Relaxed structures from a DFT study of these cases:
- bulk polar (Pca21) Hf0.5Zr0.5O2; ordered alloy, stress-free
- bulk hcp Ru; stress-free
- a shorted capacitor of polar (Pca21) Hf0.5Zr0.5O2 (111) between Ru(0001) electrodes; 6 cation planes thick, ordered alloy, hcp Ru strained to fit the film, abrupt single-domain model

They can include metastable forms, forms that only their symmetry keeps from distorting, and reference structures, such as a clean host or a free molecule. Many lattices were held, and may come from another functional. Learned potentials proposed many of the starting structures, and made any amorphous part.

A periodic stack of film and electrode (12 Hf, 47 O, 42 Ru and 12 Zr atoms), relaxed in r2SCAN+rVV10 with its third lattice vector free:
113
Lattice="-3.4862 6.227 0 -7.2698 0 0 1.4777 1.6105 30.8294" pbc="T T T"
Hf -8.804 3.217 0.135
O -3.51 1.78 0.733
O -8.832 5.472 0.901
O -6.841 2.851 0.988
O -0.55 0.382 1.784
O -4.57 3.888 1.895
O -1.803 3.28 2.252
O -5.369 1.207 2.8
Zr -7.278 2.168 2.825
Hf -3.614 2.352 2.783
Zr -8.783 5.366 2.955
Hf -5.084 5.41 3.146
O -6.935 4.403 3.304
O -1.957 1.207 3.688
O -3.253 5.046 3.912
O -4.231 2.67 4.678
O -6.922 2.25 4.958
O -8.163 5.921 4.957
O -5.389 5.408 5.235
O -1.779 3.375 5.624
Hf -7.125 4.273 5.736
Zr -1.513 1.281 5.922
Zr -3.609 4.289 5.934
Hf -5.267 1.344 6.026
O -3.246 6.341 6.406
O -3.319 1.122 6.798
O -5.365 3.408 6.777
O -7.695 4.733 7.583
O -0.893 1.854 7.845
O -3.131 4.322 7.999
O -5.44 1.294 8.149
O -5.277 5.52 8.544
Hf -3.34 6.364 8.69
Zr -7.095 6.417 8.81
Zr -4.998 3.382 8.902
Hf -1.475 3.456 9.003
O -3.237 2.202 9.378
O -8.833 5.523 9.707
O -6.806 3.236 9.772
O -0.461 0.662 10.518
O -4.335 4.023 10.759
O -6.622 6.395 10.922
O -1.649 3.431 11.117
O -5.278 1.402 11.486
Hf -3.336 2.237 11.601
Zr -7.106 2.293 11.753
Zr -8.455 5.481 11.854
Hf -4.953 5.562 11.978
O -6.673 4.307 12.367
O -1.611 1.418 12.653
O -3.003 5.479 12.729
O -4.045 2.931 13.311
O -7.718 6.169 13.71
O -6.684 2.265 13.859
O -5.11 5.591 14.139
O -1.441 3.661 14.268
Hf -6.831 4.381 14.6
Zr -3.31 4.354 14.711
Zr -1.151 1.402 14.78
Hf -4.979 1.473 14.788
O -2.812 6.431 15.327
O -3.052 1.872 15.392
O -5.14 3.48 15.469
Ru -3.194 1.518 17.426
Ru -7.379 5.059 17.436
Ru -9.483 6.756 17.376
Ru -0.664 2.45 17.468
Ru -5.311 3.352 17.491
Ru -2.643 4.183 17.532
Ru -4.738 5.963 17.501
Ru -4.836 1.782 19.457
Ru -2.199 2.672 19.531
Ru -6.878 3.597 19.525
Ru -4.23 4.467 19.536
Ru -1.62 5.36 19.533
Ru -6.284 6.238 19.503
Ru -3.659 7.143 19.505
Ru -3.29 1.501 21.599
Ru -0.649 2.392 21.615
Ru -5.308 3.268 21.604
Ru -2.684 4.171 21.624
Ru -7.339 5.068 21.616
Ru -4.726 5.962 21.615
Ru -9.373 6.857 21.605
Ru -2.199 2.673 23.747
Ru -4.258 4.453 23.734
Ru -6.29 6.229 23.747
Ru -4.83 1.782 23.757
Ru -6.873 3.574 23.757
Ru -1.616 5.363 23.754
Ru -3.645 7.129 23.763
Ru -3.268 1.502 25.837
Ru -5.317 3.276 25.837
Ru -2.691 4.187 25.805
Ru -0.646 2.376 25.869
Ru -7.365 5.039 25.885
Ru -4.708 5.94 25.85
Ru -2.09 6.842 25.913
Ru -2.192 2.683 27.828
Ru -4.205 4.469 27.825
Ru -6.257 6.18 27.838
Ru -4.74 1.898 27.922
Ru -6.871 3.509 27.915
Ru -3.695 7.088 27.948
Ru -1.669 5.33 27.956
O -6.144 5.955 29.835
O -4.228 2.711 29.991
O 0.352 3.132 30.039
O -1.737 5.681 30.169
Zr -2.218 1.692 30.311
O -3.879 6.901 30.375
Zr -3.666 4.744 30.606
Hf -9.226 7.733 30.685
